Relaxed point defects in Er4Zr3O12 (P-1)

Each is one defect in a periodic cell, named by the atoms that it adds and removes. Nearby atoms may have rearranged, and its site needn't be the most stable one. Unless it was free, the lattice is the bulk crystal's, which may come from another functional.

One Zr vacancy (Er16O48Zr11, charge -1, atomic moments summing to 0.9 μB), loosely relaxed in r2SCAN:
75
Lattice="7.3194 -6.2343 0.0047 7.2576 1.2885 -6.2786 10.5214 4.9459 6.2742" pbc="T T T"
Er 11.696 -3.189 -5.381
O 10.106 -1.502 -5.11
O 15.647 -2.701 -4.463
O 7.602 0.405 -4.358
Zr 8.267 -1.615 -4.151
Er 11.549 -0.09 -3.848
O 11.239 -4.367 -3.531
O 12.432 -2.04 -3.543
O 10.39 1.811 -3.522
O 8.321 -3.02 -2.599
O 9.468 -0.612 -2.633
O 13.572 3.201 -2.595
O 15.941 -0.544 -2.468
Er 8.48 1.293 -2.477
Er 9.39 -4.928 -2.446
Er 14.691 1.241 -2.424
O 6.186 1.265 -2.08
Zr 12.343 -3.279 -1.997
Zr 11.496 2.85 -2.003
O 12.246 0.856 -1.878
O 18.569 0.939 -1.904
O 9.554 2.86 -1.186
O 15.94 2.801 -1.084
O 10.581 -3.389 -1.048
O 6.799 -1.674 -0.865
O 13.26 -1.824 -0.847
Er 9.031 -1.672 -0.816
Er 14.379 4.512 -0.799
O 19.405 -1.863 -0.685
Er 15.474 -1.577 -0.727
O 1.95 0.476 -0.386
O 8.255 0.513 -0.386
O 20.797 0.485 -0.335
O 14.462 0.512 -0.234
Zr 7.286 -6.177 -0.006
Zr 12.505 -0.049 0.024
Zr 18.84 0.014 0.042
O 6.495 -4.293 0.146
Zr 6.275 0.064 0.1
O 4.293 -0.477 0.321
O 10.542 -0.647 0.455
O 16.853 -0.461 0.491
O 23.134 -0.538 0.468
O 11.842 1.85 0.644
O 5.54 1.991 0.601
O 18.221 1.883 0.733
Er 10.673 -4.635 0.88
Er 9.612 1.699 0.865
Er 15.943 1.724 0.931
O 14.339 3.38 1.135
O 15.373 -2.877 1.17
O 9.069 -2.926 1.271
O 19.129 -0.943 1.921
O 12.833 -0.982 1.953
O 6.41 -0.519 1.969
Zr 13.549 -2.949 2.123
Zr 12.524 3.319 2.054
Er 16.632 -1.362 2.499
Er 15.624 4.919 2.505
Er 10.368 -1.358 2.601
O 10.421 2.996 2.641
O 11.449 -3.277 2.718
O 9.299 0.611 2.724
O 16.709 3.04 2.664
O 15.596 0.606 2.81
O 14.766 -1.916 3.614
O 12.575 1.913 3.574
O 13.724 4.309 3.569
Er 13.69 0.05 3.869
O 17.632 -0.484 4.24
Zr 10.482 1.616 4.22
Zr 16.759 1.527 4.402
O 14.833 1.57 5.155
Er 13.346 3.246 5.449
O 11.073 3.124 5.499

One Zr vacancy (Er16O48Zr11, charge +3, atomic moments summing to 0.9 μB), loosely relaxed in r2SCAN:
75
Lattice="7.3194 -6.2343 0.0047 7.2576 1.2885 -6.2786 10.5214 4.9459 6.2742" pbc="T T T"
O 10.129 -1.518 -5.225
O 7.527 0.439 -4.372
Zr 8.293 -1.575 -4.304
O 15.335 -1.457 -4.02
Er 11.409 -0.103 -3.803
O 11.356 -3.99 -3.468
O 10.336 1.806 -3.546
O 11.997 -2.615 -3.42
O 15.877 -0.776 -2.913
O 8.348 -2.981 -2.772
O 9.469 -0.635 -2.761
O 13.594 3.258 -2.732
Er 14.63 1.383 -2.572
Er 9.36 -4.835 -2.357
Er 8.424 1.351 -2.434
O 14.5 -3.137 -2.28
Zr 11.514 2.903 -2.097
O 18.541 0.933 -1.969
O 5.911 0.711 -1.893
O 12.236 0.913 -1.911
Zr 12.689 -3.554 -1.539
O 15.959 2.922 -1.175
O 9.712 2.822 -1.135
O 10.606 -3.433 -0.95
Er 9.164 -1.67 -0.934
Er 14.364 4.577 -0.913
Er 15.408 -1.77 -0.813
O 6.929 -1.997 -0.707
O 19.455 -1.876 -0.71
O 14.562 0.465 -0.555
O 8.235 0.443 -0.373
O 20.761 0.511 -0.429
O 13.215 -1.931 -0.332
O 1.909 0.491 -0.331
Zr 17.818 6.039 -0.072
Zr 18.778 -0.01 -0.005
Zr 12.583 0.065 -0.022
Zr 6.315 -0.193 0.08
O 10.623 -0.537 0.313
O 16.841 -0.514 0.338
O 4.276 -0.527 0.399
O 23.147 -0.228 0.437
O 5.643 1.843 0.525
Er 15.916 1.728 0.746
Er 22.056 1.739 0.67
O 18.174 1.865 0.658
Er 9.668 1.69 0.813
O 11.96 1.845 0.766
Er 10.763 -4.708 0.876
O 15.454 -2.857 1.115
O 14.381 3.497 1.079
O 9.026 -2.818 1.286
Zr 13.587 -2.836 1.945
O 19.069 -0.854 1.953
O 6.364 -0.828 2.016
O 12.805 -0.841 1.982
Zr 12.557 3.406 2.027
Er 16.664 -1.334 2.42
Er 10.63 -1.249 2.384
Er 15.653 4.943 2.434
O 16.712 3.086 2.547
O 11.475 -3.258 2.558
O 15.601 0.647 2.643
O 9.331 0.546 2.685
O 10.444 3.023 2.66
O 14.766 -1.86 3.495
O 13.748 4.505 3.525
O 12.651 2.023 3.605
Er 13.72 0.102 3.774
Zr 16.798 1.679 4.064
Zr 10.503 1.587 4.155
O 17.541 -0.281 4.446
O 15.019 1.572 5.126
Er 13.46 3.276 5.369
O 11.166 3.02 5.61

One Zr vacancy (Er16O48Zr11, charge +1, atomic moments summing to 0.9 μB), loosely relaxed in r2SCAN:
75
Lattice="7.3194 -6.2343 0.0047 7.2576 1.2885 -6.2786 10.5214 4.9459 6.2742" pbc="T T T"
Er 11.646 -3.217 -5.328
O 10.148 -1.533 -5.148
O 14.952 -2.28 -4.611
O 7.595 0.392 -4.382
Zr 8.306 -1.61 -4.25
Er 11.551 -0.085 -3.835
O 10.338 1.833 -3.576
O 11.219 -4.364 -3.512
O 12.418 -2.049 -3.525
O 8.343 -3.013 -2.699
O 9.487 -0.613 -2.703
O 15.93 -0.581 -2.557
O 13.576 3.229 -2.634
Er 8.487 1.275 -2.477
Er 14.702 1.26 -2.47
Er 9.394 -4.918 -2.429
O 6.196 1.26 -2.11
Zr 11.488 2.878 -2.067
Zr 12.361 -3.278 -1.957
O 12.207 0.896 -1.885
O 18.588 0.907 -1.939
O 9.565 2.857 -1.211
O 15.97 2.86 -1.117
O 10.579 -3.394 -1.027
Er 9.076 -1.655 -0.89
O 13.279 -1.826 -0.835
O 6.831 -1.741 -0.849
Er 15.497 -1.562 -0.758
Er 14.365 4.53 -0.835
O 19.398 -1.867 -0.71
O 1.947 0.463 -0.359
O 8.292 0.493 -0.401
O 14.473 0.537 -0.318
O 20.783 0.493 -0.318
Zr 12.518 -0.028 0.022
Zr 18.831 -0.005 0.04
Zr 6.323 0.045 0.094
O 4.324 -0.472 0.312
O 10.57 -0.688 0.427
O 23.159 -0.374 0.439
O 16.849 -0.449 0.48
O 5.607 1.977 0.548
O 6.924 -4.184 0.713
O 11.87 1.834 0.721
O 18.205 1.879 0.683
Er 10.771 -4.674 0.842
Er 15.922 1.737 0.847
Er 9.634 1.728 0.853
O 8.848 -3.08 1.101
O 14.359 3.451 1.118
O 15.426 -2.845 1.165
O 12.867 -0.962 1.944
O 19.087 -0.94 1.965
O 6.423 -0.555 1.954
Zr 13.588 -2.921 2.08
Zr 12.55 3.323 2.075
Er 16.655 -1.342 2.502
Er 15.626 4.968 2.475
O 11.452 -3.288 2.607
Er 10.39 -1.369 2.567
O 16.712 3.065 2.613
O 9.34 0.611 2.706
O 15.581 0.645 2.736
O 10.452 3.017 2.704
O 14.791 -1.899 3.598
O 12.641 1.923 3.617
O 13.759 4.329 3.579
Er 13.724 0.034 3.868
Zr 10.512 1.562 4.194
Zr 16.772 1.663 4.159
O 17.527 -0.352 4.408
O 15.019 1.501 5.226
Er 13.469 3.205 5.423
O 11.181 3.023 5.587
Zr 10.56 4.78 6.202

One Zr vacancy (Er16O48Zr11, charge +3, atomic moments summing to 0.9 μB), loosely relaxed in HSE06:
75
Lattice="7.3194 -6.2343 0.0047 7.2576 1.2885 -6.2786 10.5214 4.9459 6.2742" pbc="T T T"
O 10.119 -1.518 -5.222
O 7.526 0.418 -4.382
Zr 8.29 -1.583 -4.291
O 15.388 -1.499 -4.02
Er 11.409 -0.073 -3.815
O 11.355 -4.001 -3.464
O 10.339 1.811 -3.549
O 11.993 -2.662 -3.411
O 15.872 -0.815 -2.956
O 8.342 -2.982 -2.763
O 9.468 -0.638 -2.77
O 13.591 3.274 -2.736
Er 14.625 1.402 -2.577
Er 9.351 -4.843 -2.351
Er 8.424 1.345 -2.427
O 14.505 -3.159 -2.239
Zr 11.514 2.914 -2.108
O 18.547 0.944 -1.959
O 5.896 0.711 -1.895
O 12.242 0.932 -1.907
Zr 12.69 -3.56 -1.531
O 15.963 2.92 -1.177
O 9.726 2.813 -1.141
O 10.592 -3.448 -0.959
Er 9.16 -1.666 -0.944
Er 14.356 4.578 -0.914
Er 15.401 -1.771 -0.801
O 6.923 -1.983 -0.718
O 19.442 -1.857 -0.737
O 14.558 0.465 -0.561
O 8.233 0.437 -0.383
O 20.759 0.503 -0.425
O 13.207 -1.918 -0.335
O 1.896 0.482 -0.325
Zr 17.812 6.031 -0.073
Zr 18.777 -0.01 0.002
Zr 12.584 0.071 -0.025
Zr 6.308 -0.184 0.071
O 10.629 -0.531 0.31
O 16.843 -0.502 0.345
O 4.272 -0.528 0.388
O 23.156 -0.22 0.444
O 5.634 1.854 0.499
Er 22.035 1.738 0.679
O 18.184 1.861 0.675
Er 9.677 1.687 0.812
Er 15.926 1.729 0.75
O 11.968 1.84 0.785
Er 10.764 -4.717 0.857
O 15.45 -2.851 1.114
O 14.374 3.504 1.085
O 9.023 -2.819 1.295
Zr 13.584 -2.833 1.945
O 19.068 -0.868 1.945
O 12.815 -0.842 1.98
O 6.337 -0.744 2
Zr 12.558 3.399 2.045
Er 16.666 -1.332 2.418
Er 10.659 -1.236 2.389
Er 15.651 4.94 2.438
O 11.482 -3.258 2.542
O 16.715 3.082 2.553
O 9.346 0.543 2.693
O 15.615 0.651 2.656
O 10.449 3.02 2.661
O 14.764 -1.859 3.49
O 13.737 4.496 3.529
O 12.651 2.019 3.61
Er 13.73 0.1 3.779
Zr 16.802 1.682 4.072
Zr 10.505 1.591 4.153
O 17.549 -0.268 4.464
O 15.026 1.566 5.134
Er 13.451 3.271 5.373
O 11.16 3.025 5.591

One Zr vacancy (Er16O48Zr11, charge +2), loosely relaxed in HSE06:
75
Lattice="7.3194 -6.2343 0.0047 7.2576 1.2885 -6.2786 10.5214 4.9459 6.2742" pbc="T T T"
Er 11.67 -3.174 -5.317
O 14.402 -3.044 -5.34
O 10.138 -1.517 -5.16
O 7.581 0.367 -4.378
Zr 8.293 -1.601 -4.278
Er 11.531 -0.067 -3.845
O 10.356 1.856 -3.562
O 11.215 -4.348 -3.499
O 12.344 -2.019 -3.473
O 15.382 -2.21 -3.406
O 15.9 -0.99 -2.955
O 8.344 -2.988 -2.722
O 9.462 -0.575 -2.727
O 13.562 3.25 -2.681
Er 8.456 1.328 -2.507
Er 14.637 1.384 -2.526
Er 9.375 -4.917 -2.448
O 6.161 1.269 -2.093
Zr 11.468 2.92 -2.098
Zr 12.326 -3.275 -1.955
O 18.565 0.922 -1.924
O 12.233 0.951 -1.893
O 9.609 2.859 -1.171
O 15.939 2.885 -1.15
O 10.535 -3.369 -0.978
Er 9.071 -1.609 -0.954
O 6.849 -1.743 -0.866
O 13.292 -1.851 -0.79
O 19.398 -1.816 -0.777
Er 14.365 4.582 -0.833
Er 15.495 -1.64 -0.701
O 14.547 0.482 -0.476
O 1.977 0.435 -0.41
O 8.286 0.514 -0.413
O 20.781 0.517 -0.315
Zr 12.561 0.004 -0.053
Zr 18.843 0.009 0.047
Zr 6.326 0.036 0.078
O 4.332 -0.472 0.309
O 10.604 -0.633 0.373
O 16.848 -0.472 0.429
O 23.161 -0.329 0.443
O 5.612 1.96 0.578
O 11.912 1.801 0.747
O 18.168 1.881 0.651
Er 10.764 -4.71 0.824
Er 15.916 1.745 0.817
Er 9.659 1.695 0.855
O 15.423 -2.828 1.134
O 14.334 3.447 1.088
O 8.199 -3.562 1.352
O 19.058 -0.967 1.946
O 12.842 -0.94 1.921
O 6.427 -0.547 1.945
Zr 13.58 -2.908 2.04
Zr 12.555 3.312 2.09
Er 16.674 -1.332 2.501
Er 10.645 -1.246 2.477
Er 15.626 4.984 2.467
O 11.426 -3.255 2.561
O 16.698 3.059 2.582
O 9.333 0.518 2.727
O 15.583 0.637 2.698
O 10.425 2.974 2.689
O 13.742 4.323 3.545
O 14.774 -1.89 3.562
O 12.623 1.921 3.63
Er 13.764 0.066 3.883
Zr 16.772 1.684 4.133
Zr 10.509 1.596 4.235
O 17.529 -0.315 4.405
O 15.031 1.506 5.207
Er 13.443 3.229 5.417
O 11.158 3.053 5.585
Zr 10.568 4.851 6.24

One Zr vacancy (Er16O48Zr11, charge +1, atomic moments summing to 0.9 μB), loosely relaxed in HSE06:
75
Lattice="7.3194 -6.2343 0.0047 7.2576 1.2885 -6.2786 10.5214 4.9459 6.2742" pbc="T T T"
Er 11.623 -3.214 -5.333
O 10.127 -1.53 -5.154
O 14.969 -2.272 -4.643
O 7.6 0.375 -4.393
Zr 8.301 -1.618 -4.24
Er 11.544 -0.077 -3.829
O 10.337 1.839 -3.578
O 11.216 -4.368 -3.516
O 12.386 -2.048 -3.533
O 8.335 -3.014 -2.691
O 9.479 -0.618 -2.704
O 13.573 3.234 -2.63
O 15.956 -0.559 -2.535
Er 8.486 1.266 -2.471
Er 14.711 1.262 -2.462
Er 9.391 -4.924 -2.43
O 6.2 1.29 -2.13
Zr 11.482 2.888 -2.082
Zr 12.356 -3.271 -1.98
O 12.197 0.912 -1.876
O 18.588 0.922 -1.933
O 9.574 2.85 -1.209
O 15.975 2.853 -1.122
O 10.585 -3.405 -1.034
Er 9.077 -1.658 -0.89
O 13.269 -1.823 -0.849
O 6.832 -1.745 -0.845
Er 15.49 -1.554 -0.753
Er 14.354 4.533 -0.835
O 19.384 -1.855 -0.729
O 1.953 0.443 -0.364
O 8.285 0.486 -0.398
O 14.47 0.53 -0.317
O 20.774 0.485 -0.322
Zr 12.515 -0.03 0.018
Zr 18.823 -0.004 0.039
Zr 6.331 0.029 0.119
O 4.336 -0.477 0.317
O 10.577 -0.682 0.422
O 23.167 -0.36 0.443
O 16.848 -0.445 0.483
O 5.626 1.953 0.577
O 6.964 -4.202 0.749
O 11.88 1.821 0.745
O 18.207 1.87 0.701
Er 10.783 -4.68 0.832
Er 9.64 1.73 0.85
Er 15.925 1.734 0.845
O 8.844 -3.1 1.097
O 14.354 3.459 1.118
O 15.426 -2.835 1.17
O 12.87 -0.97 1.937
O 19.086 -0.947 1.955
O 6.424 -0.566 1.968
Zr 13.59 -2.925 2.085
Zr 12.551 3.32 2.083
Er 16.655 -1.339 2.503
Er 15.623 4.973 2.47
O 11.459 -3.286 2.601
Er 10.405 -1.355 2.574
O 16.713 3.062 2.613
O 9.345 0.616 2.704
O 15.589 0.645 2.741
O 10.457 3.018 2.695
O 14.785 -1.898 3.596
O 12.636 1.928 3.622
O 13.75 4.325 3.572
Er 13.723 0.037 3.865
Zr 10.511 1.568 4.183
Zr 16.771 1.668 4.157
O 17.529 -0.341 4.417
O 15.019 1.5 5.221
Er 13.461 3.21 5.425
O 11.165 3.031 5.562
Zr 10.566 4.777 6.203

One Zr vacancy (Er16O48Zr11), loosely relaxed in HSE06:
75
Lattice="7.3194 -6.2343 0.0047 7.2576 1.2885 -6.2786 10.5214 4.9459 6.2742" pbc="T T T"
Er 11.721 -3.189 -5.338
O 10.139 -1.527 -5.149
O 15.067 -2.451 -4.575
O 7.597 0.354 -4.385
Zr 8.318 -1.617 -4.223
Er 11.541 -0.059 -3.838
O 10.351 1.843 -3.56
O 11.238 -4.372 -3.541
O 12.357 -2.032 -3.521
O 8.328 -3.018 -2.672
O 9.463 -0.619 -2.685
O 13.58 3.242 -2.621
O 15.944 -0.532 -2.502
Er 8.476 1.276 -2.489
Er 14.7 1.27 -2.459
Er 9.407 -4.922 -2.444
O 6.189 1.278 -2.118
Zr 11.491 2.889 -2.062
Zr 12.356 -3.267 -1.985
O 12.22 0.915 -1.876
O 18.583 0.916 -1.933
O 9.577 2.857 -1.202
O 10.586 -3.4 -1.077
O 15.978 2.848 -1.116
O 6.78 -1.694 -0.894
O 13.27 -1.817 -0.846
Er 9.027 -1.678 -0.835
Er 14.369 4.538 -0.83
O 19.403 -1.857 -0.704
Er 15.488 -1.554 -0.743
O 1.971 0.423 -0.408
O 8.267 0.501 -0.393
O 14.471 0.531 -0.3
O 20.79 0.499 -0.322
Zr 12.513 -0.029 0.021
Zr 18.844 0.009 0.031
Zr 6.292 0.065 0.096
O 4.317 -0.475 0.319
O 10.566 -0.655 0.417
O 23.158 -0.413 0.424
O 16.859 -0.448 0.485
O 5.575 1.99 0.57
O 6.944 -4.322 0.721
O 11.88 1.83 0.732
O 18.222 1.865 0.711
Er 10.703 -4.628 0.844
Er 9.639 1.721 0.847
Er 15.94 1.729 0.85
O 8.929 -3.106 1.057
O 14.359 3.442 1.115
O 15.42 -2.844 1.175
O 12.878 -0.967 1.927
O 19.097 -0.946 1.954
O 6.403 -0.498 1.961
Zr 13.578 -2.922 2.087
Zr 12.554 3.325 2.073
Er 10.342 -1.383 2.549
Er 16.659 -1.341 2.506
Er 15.639 4.962 2.466
O 11.466 -3.269 2.647
O 16.713 3.041 2.605
O 9.34 0.62 2.708
O 15.586 0.639 2.74
O 10.458 3.015 2.689
O 14.785 -1.893 3.596
O 12.636 1.925 3.605
O 13.763 4.318 3.559
Er 13.721 0.039 3.867
Zr 10.522 1.577 4.194
Zr 16.769 1.661 4.172
O 17.526 -0.358 4.39
O 14.999 1.502 5.203
Er 13.439 3.22 5.427
O 11.165 3.042 5.553
Zr 10.562 4.837 6.227

One Zr vacancy (Er16O48Zr11, charge -1, atomic moments summing to 0.9 μB), loosely relaxed in HSE06:
75
Lattice="7.3194 -6.2343 0.0047 7.2576 1.2885 -6.2786 10.5214 4.9459 6.2742" pbc="T T T"
Er 11.675 -3.195 -5.393
O 10.088 -1.493 -5.109
O 15.705 -2.628 -4.419
O 7.598 0.392 -4.366
Zr 8.257 -1.62 -4.142
Er 11.547 -0.085 -3.849
O 12.403 -2.044 -3.552
O 11.241 -4.374 -3.528
O 10.396 1.808 -3.52
O 8.314 -3.019 -2.583
O 9.459 -0.615 -2.636
O 13.571 3.203 -2.599
Er 8.478 1.282 -2.478
Er 9.384 -4.934 -2.447
O 15.981 -0.514 -2.445
Er 14.699 1.247 -2.421
O 6.187 1.285 -2.086
Zr 12.334 -3.276 -2.015
Zr 11.498 2.858 -2.023
O 12.243 0.872 -1.87
O 18.571 0.958 -1.902
O 9.568 2.852 -1.187
O 15.944 2.792 -1.09
O 10.589 -3.399 -1.049
O 13.256 -1.822 -0.865
O 6.803 -1.687 -0.835
Er 9.03 -1.666 -0.821
Er 14.369 4.509 -0.8
O 19.389 -1.856 -0.711
Er 15.474 -1.566 -0.727
O 1.934 0.479 -0.37
O 8.249 0.508 -0.388
O 20.784 0.476 -0.34
O 14.462 0.503 -0.239
Zr 12.506 -0.046 0.015
Zr 18.831 0.009 0.04
O 6.453 -4.324 0.1
Zr 6.284 0.054 0.12
O 4.296 -0.468 0.326
O 10.553 -0.631 0.445
O 23.13 -0.551 0.463
O 16.851 -0.456 0.497
O 5.557 1.972 0.625
O 11.851 1.836 0.669
O 18.225 1.867 0.757
Er 10.686 -4.645 0.878
Er 9.618 1.704 0.856
Er 15.945 1.723 0.938
O 14.33 3.38 1.137
O 15.372 -2.866 1.167
O 9.089 -2.919 1.275
O 12.835 -0.986 1.945
O 19.135 -0.952 1.903
O 6.411 -0.529 1.977
Zr 13.553 -2.947 2.126
Zr 12.523 3.313 2.064
Er 16.628 -1.36 2.501
Er 15.618 4.916 2.497
Er 10.392 -1.338 2.6
O 10.423 2.997 2.634
O 11.458 -3.276 2.706
O 9.306 0.617 2.716
O 16.712 3.04 2.666
O 15.611 0.607 2.826
O 14.756 -1.92 3.609
O 12.567 1.916 3.58
O 13.709 4.308 3.569
Er 13.692 0.053 3.87
O 17.647 -0.493 4.234
Zr 10.48 1.625 4.207
Zr 16.761 1.515 4.422
O 14.821 1.573 5.153
O 11.068 3.121 5.488
Er 13.342 3.243 5.453
Zr 17.794 -1.249 6.249

One Zr vacancy (Er16O48Zr11, charge -2), loosely relaxed in HSE06:
75
Lattice="7.3194 -6.2343 0.0047 7.2576 1.2885 -6.2786 10.5214 4.9459 6.2742" pbc="T T T"
Er 11.7 -3.187 -5.361
O 10.08 -1.518 -5.143
O 7.568 0.388 -4.36
Zr 8.266 -1.62 -4.134
Er 11.493 -0.085 -3.829
O 10.34 1.876 -3.554
O 11.322 -4.391 -3.526
O 12.272 -2.022 -3.465
O 15.997 -0.718 -2.943
O 9.459 -0.647 -2.657
O 13.642 3.224 -2.732
O 8.355 -3.05 -2.615
Er 14.71 1.31 -2.605
Er 8.416 1.358 -2.452
Er 9.47 -4.903 -2.421
O 14.562 -3.149 -2.316
Zr 11.54 2.914 -2.133
Zr 12.573 -3.339 -1.997
O 5.911 0.834 -1.941
O 12.247 0.945 -1.89
O 18.571 0.963 -1.904
O 9.763 2.834 -1.132
O 15.973 2.829 -1.129
O 10.617 -3.384 -0.972
Er 15.412 -1.755 -0.931
Er 14.411 4.515 -0.866
O 6.902 -1.788 -0.828
O 19.471 -1.829 -0.802
Er 9.117 -1.655 -0.827
O 13.171 -1.878 -0.526
O 14.58 0.441 -0.535
O 8.26 0.518 -0.364
O 20.825 0.498 -0.368
O 1.934 0.514 -0.341
Zr 6.285 -0.031 0.023
Zr 12.604 0.019 -0.038
Zr 18.86 0.007 0.009
O 6.477 -4.351 0.121
O 4.267 -0.493 0.342
O 10.634 -0.514 0.344
O 16.887 -0.49 0.343
O 23.138 -0.58 0.423
O 5.646 1.905 0.603
O 18.227 1.856 0.728
Er 10.792 -4.657 0.839
Er 9.701 1.707 0.804
Er 15.984 1.691 0.848
O 11.962 1.828 0.756
O 15.444 -2.828 1.062
O 14.351 3.35 1.101
O 8.898 -2.449 1.911
O 19.156 -0.943 1.878
Zr 13.609 -2.88 1.967
O 12.882 -0.87 1.958
O 6.336 -0.562 1.964
Zr 12.561 3.32 2.079
Er 16.682 -1.341 2.395
Er 10.618 -1.229 2.441
Er 15.621 4.856 2.487
O 11.543 -3.229 2.57
O 10.452 3.01 2.622
O 16.734 2.982 2.643
O 9.369 0.62 2.689
O 15.634 0.591 2.742
O 14.806 -1.913 3.532
O 12.6 1.911 3.603
O 13.707 4.299 3.567
Er 13.757 0.063 3.862
O 17.651 -0.497 4.206
Zr 10.518 1.637 4.198
Zr 16.813 1.485 4.391
O 14.882 1.585 5.126
O 11.107 3.12 5.479
Er 13.362 3.231 5.454
Zr 17.79 -1.259 6.24

One Zr vacancy (Er16O48Zr11, charge -3, atomic moments summing to 0.8 μB), loosely relaxed in HSE06:
75
Lattice="7.3194 -6.2343 0.0047 7.2576 1.2885 -6.2786 10.5214 4.9459 6.2742" pbc="T T T"
Er 11.698 -3.183 -5.398
O 10.07 -1.52 -5.173
O 7.576 0.397 -4.368
Zr 8.282 -1.605 -4.145
Er 11.515 -0.069 -3.843
O 11.32 -4.387 -3.572
O 12.307 -2.017 -3.58
O 10.354 1.884 -3.546
O 9.492 -0.63 -2.709
O 8.357 -3.042 -2.62
O 13.643 3.222 -2.637
O 16.01 -0.507 -2.546
Er 14.72 1.245 -2.493
Er 8.432 1.371 -2.455
Er 9.487 -4.896 -2.433
O 14.591 -3.132 -2.373
Zr 12.592 -3.304 -2.082
Zr 11.536 2.875 -2.052
O 5.906 0.863 -1.943
O 12.251 0.91 -1.89
O 18.597 0.962 -1.917
O 10.677 -3.396 -1.063
O 9.738 2.831 -1.111
O 15.992 2.814 -1.096
Er 9.116 -1.658 -0.86
Er 15.393 -1.717 -0.921
O 6.891 -1.763 -0.835
Er 14.411 4.508 -0.832
O 13.107 -1.792 -0.714
O 19.47 -1.844 -0.729
O 1.954 0.501 -0.355
O 8.25 0.525 -0.391
O 20.813 0.496 -0.368
O 14.499 0.516 -0.327
Zr 6.28 -0.002 0.038
Zr 12.554 -0.003 0.025
Zr 18.837 0.007 0.003
O 6.485 -4.346 0.115
O 4.289 -0.511 0.339
O 23.155 -0.577 0.422
O 10.57 -0.488 0.412
O 16.879 -0.485 0.399
O 5.646 1.94 0.652
O 11.908 1.888 0.691
O 18.236 1.857 0.735
Er 10.774 -4.612 0.841
Er 9.666 1.698 0.827
Er 15.975 1.692 0.882
O 9.329 -2.838 1.087
O 15.409 -2.834 1.12
O 14.354 3.364 1.121
O 19.157 -0.928 1.889
O 12.869 -0.932 1.956
O 6.396 -0.548 1.966
Zr 13.602 -2.924 2.086
Zr 12.541 3.335 2.053
Er 16.663 -1.35 2.418
Er 10.41 -1.345 2.512
Er 15.624 4.864 2.49
O 10.448 3.014 2.628
O 11.541 -3.238 2.689
O 9.341 0.638 2.71
O 16.741 2.995 2.654
O 15.638 0.593 2.777
O 14.809 -1.904 3.586
O 12.601 1.917 3.569
O 13.709 4.309 3.558
Er 13.724 0.054 3.856
O 17.667 -0.488 4.209
Zr 10.514 1.616 4.187
Zr 16.816 1.496 4.396
O 14.876 1.588 5.118
Er 13.368 3.246 5.441
O 11.108 3.125 5.464
Zr 17.806 -1.254 6.23

One Zr vacancy (Er16O48Zr11, charge -4), relaxed in HSE06:
75
Lattice="7.3194 -6.2343 0.0047 7.2576 1.2885 -6.2786 10.5214 4.9459 6.2742" pbc="T T T"
Er 11.686 -3.178 -5.422
O 10.054 -1.527 -5.177
O 7.577 0.384 -4.366
Zr 8.295 -1.613 -4.105
Er 11.502 -0.05 -3.852
O 11.335 -4.408 -3.632
O 12.303 -2.015 -3.622
O 10.356 1.898 -3.542
O 9.499 -0.652 -2.689
O 8.349 -3.063 -2.595
O 13.648 3.23 -2.616
Er 14.705 1.247 -2.467
Er 9.51 -4.901 -2.442
O 14.606 -3.14 -2.36
O 16.003 -0.458 -2.442
Er 8.438 1.353 -2.439
Zr 12.588 -3.309 -2.127
O 5.908 0.859 -1.959
Zr 11.534 2.873 -2.041
O 12.267 0.915 -1.895
O 18.603 0.966 -1.909
O 10.72 -3.462 -1.179
O 9.737 2.828 -1.098
O 15.999 2.811 -1.089
Er 15.376 -1.725 -0.904
O 6.872 -1.767 -0.827
O 13.082 -1.774 -0.758
Er 9.135 -1.737 -0.752
Er 14.407 4.508 -0.827
O 19.474 -1.85 -0.705
O 1.953 0.505 -0.352
O 8.224 0.537 -0.374
O 20.813 0.485 -0.377
O 14.486 0.537 -0.285
Zr 6.253 0.006 0.041
Zr 12.543 0 0.029
Zr 18.828 0.007 -0.007
O 6.467 -4.363 0.089
O 4.289 -0.549 0.33
O 16.878 -0.486 0.416
O 10.563 -0.408 0.392
O 15.849 5.637 0.399
O 11.917 1.909 0.679
O 5.612 1.961 0.671
Er 10.682 -4.46 0.849
Er 9.666 1.691 0.827
O 18.247 1.842 0.761
Er 15.986 1.687 0.892
O 9.403 -2.784 1.084
O 15.399 -2.833 1.136
O 14.365 3.364 1.124
O 12.874 -0.943 1.942
O 19.165 -0.93 1.886
O 6.387 -0.524 1.973
Zr 12.541 3.341 2.041
Zr 13.589 -2.93 2.098
Er 16.661 -1.352 2.423
Er 10.308 -1.419 2.456
Er 15.639 4.858 2.477
O 10.448 3.01 2.62
O 11.55 -3.22 2.749
O 9.322 0.637 2.712
O 16.745 2.988 2.66
O 15.633 0.589 2.78
O 12.599 1.913 3.549
O 14.812 -1.901 3.596
O 13.72 4.301 3.555
Er 13.71 0.048 3.848
O 17.671 -0.505 4.203
Zr 10.513 1.596 4.171
Zr 16.819 1.491 4.403
O 14.86 1.584 5.107
O 11.106 3.122 5.441
Er 13.366 3.244 5.439
Zr 17.814 -1.266 6.216
